Relaxed structures: Fm-3m BaTe(100) on R-3m RbLaO2(10-11)

6 cells of BaTe(100) on 6 of RbLaO2(10-11), with [01-3] along [2-531]; the film is strained by +2.7% and −3.2% in the plane and +0.4% along its normal. The learned potential PET-MAD placed the film on the substrate, for up to three pairs of terminations. DFT then relaxed up to 6 Å on each side of the interface, with the rest of the substrate held and the rest of the film rigid, and the same atoms of each slab alone.

The interface (36 Ba, 36 La, 72 O, 36 Rb and 36 Te atoms), relaxed in r2SCAN+rVV10:
216
Lattice="-9.3059 6.5785 0 -3.7224 -13.157 0 0 0 53.76" pbc="T T F"
Rb -11.219 -2.789 7.447
Rb -3.774 -2.789 7.447
Rb -5.635 3.79 7.447
O -11.089 -7.463 8.426
O -3.644 -7.463 8.426
O -5.505 -0.885 8.426
O -7.533 -7.529 8.472
O -9.395 -0.95 8.472
O -1.95 -0.95 8.472
La -3.737 -12.984 9.13
La -5.598 -6.406 9.13
La -7.459 0.173 9.13
La -9.294 -6.193 9.177
La -1.849 -6.193 9.177
La -3.71 0.385 9.177
O -11.207 -4.791 9.947
O -3.762 -4.791 9.947
O -5.623 1.787 9.947
O -5.536 -11.459 10.021
O -7.397 -4.881 10.021
O -9.258 1.698 10.021
Rb -7.414 -9.278 10.639
Rb -3.764 -9.299 10.589
Rb -9.275 -2.699 10.639
Rb -5.625 -2.721 10.589
Rb -1.83 -2.699 10.639
Rb -7.486 3.858 10.589
O -9.318 -6.971 11.406
O -5.565 -7.039 11.382
O -7.426 -0.46 11.382
O -11.179 -0.392 11.406
O -3.734 -0.392 11.406
O -9.287 6.118 11.382
La -11.176 -5.626 12.245
La -3.731 -5.626 12.245
La -5.593 0.953 12.245
La -7.439 -5.652 12.265
La -9.3 0.926 12.265
La -1.855 0.926 12.265
O -3.722 -10.886 13.127
O -9.306 -4.308 13.127
O -5.583 -4.308 13.127
O -1.861 -4.308 13.127
O -7.445 2.271 13.127
O -3.722 2.271 13.127
Rb -9.306 -8.685 13.852
Rb -5.583 -8.685 13.852
Rb -11.167 -2.106 13.852
Rb -7.445 -2.106 13.852
Rb -3.722 -2.106 13.852
Rb -9.306 4.472 13.852
O -11.167 -6.483 14.576
O -7.445 -6.483 14.576
O -3.722 -6.483 14.576
O -9.306 0.095 14.576
O -5.583 0.095 14.576
O -1.861 0.095 14.576
La -3.722 -11.711 15.442
La -9.306 -5.132 15.442
La -5.583 -5.132 15.442
La -1.861 -5.132 15.442
La -7.445 1.446 15.442
La -3.722 1.446 15.442
O -5.583 -10.36 16.307
O -11.167 -3.781 16.307
O -7.445 -3.781 16.307
O -3.722 -3.781 16.307
O -9.306 2.797 16.307
O -5.583 2.797 16.307
Rb -7.445 -8.158 17.032
Rb -3.722 -8.158 17.032
Rb -9.306 -1.58 17.032
Rb -5.583 -1.58 17.032
Rb -1.861 -1.58 17.032
Rb -7.445 4.999 17.032
O -3.722 -12.535 17.757
O -9.306 -5.957 17.757
O -5.583 -5.957 17.757
O -1.861 -5.957 17.757
O -7.445 0.622 17.757
O -3.722 0.622 17.757
La -5.583 -11.184 18.622
La -11.167 -4.606 18.622
La -7.445 -4.606 18.622
La -3.722 -4.606 18.622
La -9.306 1.973 18.622
La -5.583 1.973 18.622
O -7.445 -9.833 19.488
O -3.722 -9.833 19.488
O -9.306 -3.255 19.488
O -5.583 -3.255 19.488
O -1.861 -3.255 19.488
O -7.445 3.324 19.488
Rb -9.306 -7.632 20.212
Rb -5.583 -7.632 20.212
Rb -11.167 -1.053 20.212
Rb -7.445 -1.053 20.212
Rb -3.722 -1.053 20.212
Rb -9.306 5.525 20.212
O -11.139 -5.46 20.928
O -3.759 -5.47 20.94
O -7.44 -5.405 20.905
O -9.284 1.112 20.915
O -1.879 1.104 20.942
O -5.573 1.157 20.917
La -3.7 -10.713 21.817
La -9.319 -4.101 21.826
La -5.596 -4.077 21.784
La -1.841 -4.149 21.813
La -3.723 2.449 21.814
La -7.46 2.502 21.809
O -5.536 -9.382 22.676
O -3.661 -2.832 22.698
O -7.485 -2.729 22.676
O -5.611 3.773 22.692
O -11.172 -2.785 22.841
O -9.333 3.818 22.81
Rb -7.39 -7.124 23.147
Rb -3.85 -7.189 23.32
Rb -5.627 -0.486 23.269
Rb -1.768 -0.561 23.421
Rb -11.183 -7.142 23.508
Rb -9.206 -0.526 23.463
O -3.711 -11.541 24.012
O -1.823 -5.045 24.011
O -5.685 -5.001 24.054
O -9.25 -4.935 24.104
O -3.716 1.526 24.145
O -7.472 1.728 24.067
La -5.615 -10.152 24.929
La -3.799 -3.767 24.881
La -7.408 -3.375 24.933
La -11.149 -3.749 25.05
La -9.271 2.987 25.047
La -5.578 3.014 24.955
O -7.445 -8.862 25.142
O -5.469 -2.276 25.189
O -7.394 4.376 25.808
O -9.354 -2.273 25.865
O -3.698 -9.34 26.11
Rb -2.034 -6.905 26.06
Rb -8.59 -6.75 26.151
O -1.994 -2.929 26.165
Rb -3.714 -0.52 26.201
Ba -7.585 5.01 28.289
Ba -9.064 -1.693 28.398
Te -8.331 1.666 28.402
Ba -4.15 -9.885 28.605
Te -10.181 -4.873 28.637
Te -7.75 -9.152 28.709
Ba -2.259 -3.361 28.678
Te -5.747 -2.579 28.711
Te -1.533 0.014 28.833
Te -3.409 -6.584 29.029
Ba -6.685 -5.836 29.163
Ba -4.996 0.815 29.202
Ba -10.236 -4.715 32.236
Te -9.183 -1.456 32.2
Ba -8.383 1.872 32.231
Te -7.374 5.122 32.189
Te -4.271 -10.107 32.291
Ba -7.701 -9.08 32.296
Te -2.388 -3.529 32.313
Ba -5.804 -2.523 32.315
Ba -1.402 -0.258 32.29
Ba -3.241 -6.864 32.373
Te -6.775 -5.794 32.426
Te -4.931 0.789 32.44
Ba -4.271 -10.174 35.817
Te -7.683 -9.077 35.817
Te -3.34 -6.884 35.817
Ba -6.752 -5.788 35.817
Te -10.164 -4.692 35.817
Ba -2.409 -3.595 35.817
Te -5.821 -2.499 35.817
Ba -9.234 -1.402 35.817
Te -1.479 -0.306 35.817
Ba -4.891 0.79 35.817
Te -8.303 1.887 35.817
Ba -7.372 5.176 35.817
Te -4.271 -10.174 39.34
Ba -7.683 -9.077 39.34
Ba -3.34 -6.884 39.34
Te -6.752 -5.788 39.34
Ba -10.164 -4.692 39.34
Te -2.409 -3.595 39.34
Ba -5.821 -2.499 39.34
Te -9.234 -1.402 39.34
Ba -1.479 -0.306 39.34
Te -4.891 0.79 39.34
Ba -8.303 1.887 39.34
Te -7.372 5.176 39.34
Te -7.679 -9.075 42.84
Te -3.336 -6.883 42.84
Te -10.16 -4.69 42.84
Te -5.818 -2.497 42.84
Te -1.475 -0.304 42.84
Te -8.299 1.889 42.84
Ba -4.264 -10.174 42.864
Ba -6.745 -5.788 42.864
Ba -2.402 -3.596 42.864
Ba -9.227 -1.403 42.864
Ba -4.884 0.79 42.864
Ba -7.365 5.176 42.864
Ba -7.674 -9.08 46.264
Ba -3.331 -6.887 46.264
Ba -10.155 -4.694 46.264
Ba -5.813 -2.501 46.264
Ba -1.47 -0.309 46.264
Ba -8.294 1.884 46.264
Te -4.259 -10.176 46.351
Te -6.74 -5.79 46.351
Te -2.398 -3.597 46.351
Te -9.222 -1.404 46.351
Te -4.879 0.789 46.351
Te -7.361 5.174 46.351

The strained slab of Fm-3m BaTe(100) alone (36 Ba and 36 Te atoms), relaxed in r2SCAN+rVV10:
72
Lattice="-9.3059 6.5785 0 -3.7224 -13.157 0 0 0 30.72" pbc="T T F"
Te -7.669 -9.083 6.588
Te -3.327 -6.89 6.588
Te -10.151 -4.697 6.588
Te -5.808 -2.504 6.588
Te -1.465 -0.311 6.588
Te -8.29 1.882 6.588
Ba -4.259 -10.18 6.675
Ba -6.741 -5.794 6.675
Ba -2.398 -3.601 6.675
Ba -9.222 -1.408 6.675
Ba -4.88 0.785 6.675
Ba -7.361 5.17 6.675
Te -4.263 -10.178 10.099
Ba -7.676 -9.082 10.074
Ba -3.333 -6.889 10.074
Te -6.744 -5.792 10.099
Ba -10.157 -4.696 10.074
Te -2.401 -3.599 10.099
Ba -5.815 -2.503 10.074
Te -9.226 -1.406 10.099
Ba -1.472 -0.31 10.074
Te -4.883 0.786 10.099
Ba -8.296 1.882 10.074
Te -7.365 5.172 10.099
Ba -4.266 -10.177 13.598
Te -7.678 -9.081 13.598
Te -3.336 -6.888 13.598
Ba -6.748 -5.791 13.598
Te -10.16 -4.695 13.598
Ba -2.405 -3.599 13.598
Te -5.817 -2.502 13.598
Ba -9.229 -1.406 13.598
Te -1.474 -0.309 13.598
Ba -4.887 0.787 13.598
Te -8.299 1.884 13.598
Ba -7.368 5.173 13.598
Te -4.266 -10.177 17.12
Ba -7.678 -9.081 17.12
Ba -3.336 -6.888 17.12
Te -6.748 -5.791 17.12
Ba -10.16 -4.695 17.12
Te -2.405 -3.599 17.12
Ba -5.817 -2.502 17.12
Te -9.229 -1.406 17.12
Ba -1.474 -0.309 17.12
Te -4.887 0.787 17.12
Ba -8.299 1.884 17.12
Te -7.368 5.173 17.12
Ba -4.259 -10.177 20.645
Te -7.675 -9.079 20.621
Te -3.332 -6.886 20.621
Ba -6.741 -5.792 20.645
Te -10.156 -4.693 20.621
Ba -2.398 -3.599 20.645
Te -5.813 -2.5 20.621
Ba -9.223 -1.406 20.645
Te -1.471 -0.307 20.621
Ba -4.88 0.787 20.645
Te -8.295 1.885 20.621
Ba -7.361 5.172 20.645
Ba -7.669 -9.083 24.045
Ba -3.327 -6.89 24.045
Ba -10.151 -4.697 24.045
Ba -5.808 -2.505 24.045
Ba -1.466 -0.312 24.045
Ba -8.29 1.881 24.045
Te -4.255 -10.179 24.132
Te -6.736 -5.793 24.132
Te -2.394 -3.6 24.132
Te -9.218 -1.408 24.132
Te -4.875 0.785 24.132
Te -7.357 5.171 24.132
